Relaxed surfaces of TiGeO4 (P-421m)

Miller indices refer to the conventional cell with roughly a = 4.5 Å, c = 5.8 Å. A slab's termination, or an adsorbate's site, needn't be the most stable one. Unless it was free, the lattice is the bulk crystal's, which may come from another functional.

A (110) slab (8 Ge, 32 O and 8 Ti atoms), relaxed in r2SCAN:
48
Lattice="5.8704 0 0 0 6.3513 0 0 0 26.7478" pbc="T T F"
O 3.624 4.763 7.245
O 0.8 4.763 7.307
Ti 5.115 4.763 8.216
O 2.251 0.394 8.446
O 2.251 2.782 8.446
Ge 2.243 4.763 8.426
O 5.071 0.415 8.465
O 5.071 2.761 8.465
Ti 0.724 1.588 8.779
Ge 3.657 1.588 8.799
O 0.815 4.763 9.758
O 3.627 4.763 9.763
O 0.786 1.588 10.56
O 3.649 1.588 10.591
Ti 0.735 4.763 11.561
Ge 3.641 4.763 11.596
Ge 2.232 1.588 11.838
O 2.227 3.497 11.754
O 5.081 3.539 11.769
O 2.227 6.03 11.754
O 5.081 5.988 11.769
Ti 5.118 1.588 12.028
O 0.801 1.588 13.011
O 3.613 1.588 13.106
O 3.613 4.763 13.642
O 0.801 4.763 13.737
Ti 5.118 4.763 14.72
Ge 2.232 4.763 14.91
O 2.227 0.321 14.993
O 5.081 0.364 14.979
O 5.081 2.812 14.979
O 2.227 2.854 14.993
Ti 0.735 1.588 15.187
Ge 3.641 1.588 15.152
O 0.786 4.763 16.188
O 3.649 4.763 16.157
O 0.815 1.588 16.99
O 3.627 1.588 16.985
Ge 3.657 4.763 17.949
Ti 0.724 4.763 17.969
Ge 2.243 1.588 18.322
O 2.251 3.569 18.301
O 5.071 3.59 18.283
O 5.071 5.936 18.283
O 2.251 5.958 18.301
Ti 5.115 1.588 18.532
O 0.8 1.588 19.441
O 3.624 1.588 19.503

A (100) slab (6 Ge, 24 O and 6 Ti atoms), relaxed in r2SCAN:
36
Lattice="4.4911 0 0 0 5.8704 0 0 0 27.7102" pbc="T T F"
O 3.83 0.817 7.318
O 3.887 3.619 7.282
Ti 4.288 5.148 8.171
Ge 4.405 2.228 8.338
O 0.981 0.811 9.025
O 1.011 3.624 9.035
O 3.129 5.09 9.609
O 3.17 2.225 9.661
Ge 2.213 3.644 10.442
Ti 2.112 0.738 10.505
O 1.357 5.075 11.317
O 1.309 2.239 11.362
O 3.555 3.64 11.844
O 3.605 0.785 11.885
Ti 4.386 5.133 12.715
Ge 4.45 2.227 12.755
O 0.846 0.787 13.585
O 0.866 3.643 13.609
O 3.112 2.227 14.101
O 3.091 5.083 14.125
Ti 2.141 0.737 14.995
Ge 2.204 3.643 14.955
O 1.36 5.086 15.825
O 1.309 2.23 15.866
O 3.554 3.631 16.348
O 3.603 0.795 16.393
Ti 4.357 5.133 17.205
Ge 4.458 2.226 17.268
O 0.925 3.646 18.049
O 0.883 0.78 18.101
O 3.256 2.246 18.675
O 3.227 5.059 18.685
Ge 2.16 3.642 19.373
Ti 2.043 0.723 19.539
O 1.641 2.251 20.428
O 1.584 5.053 20.392

A (101) slab (6 Ge, 24 O and 6 Ti atoms), relaxed in r2SCAN:
36
Lattice="4.4911 0 0 0 7.3913 0 0 0 24.8611" pbc="T T F"
O 0.909 6.332 7.262
O 3.937 1.846 7.541
Ge 0.056 0.258 7.982
O 1.363 3.67 8.131
Ti 1.971 5.278 8.486
O 3.117 6.935 8.72
Ti 4.459 2.814 9.055
O 1.003 1.029 9.267
O 3.572 4.462 9.456
O 1.271 5.92 10.052
Ge 2.295 0.193 10.31
O 3.138 1.873 10.338
O 0.837 3.416 10.854
Ge 4.417 5.02 11.118
O 3.585 6.704 11.299
O 1.418 0.788 11.827
Ti 2.219 2.537 11.863
O 3.099 4.258 12.19
O 0.854 5.636 12.671
O 3.663 1.715 13.034
Ti 4.465 7.357 12.998
O 1.34 3.19 13.562
Ge 2.172 4.874 13.743
O 3.082 6.478 14.007
O 0.893 0.63 14.523
Ge 0.049 2.31 14.551
O 3.516 3.974 14.809
O 1.326 5.432 15.405
O 3.249 1.474 15.594
Ti 2.213 7.08 15.806
O 0.871 2.959 16.141
Ti 4.217 4.616 16.375
O 3.609 6.224 16.73
Ge 2.301 2.245 16.879
O 1.691 0.657 17.32
O 3.155 3.562 17.599
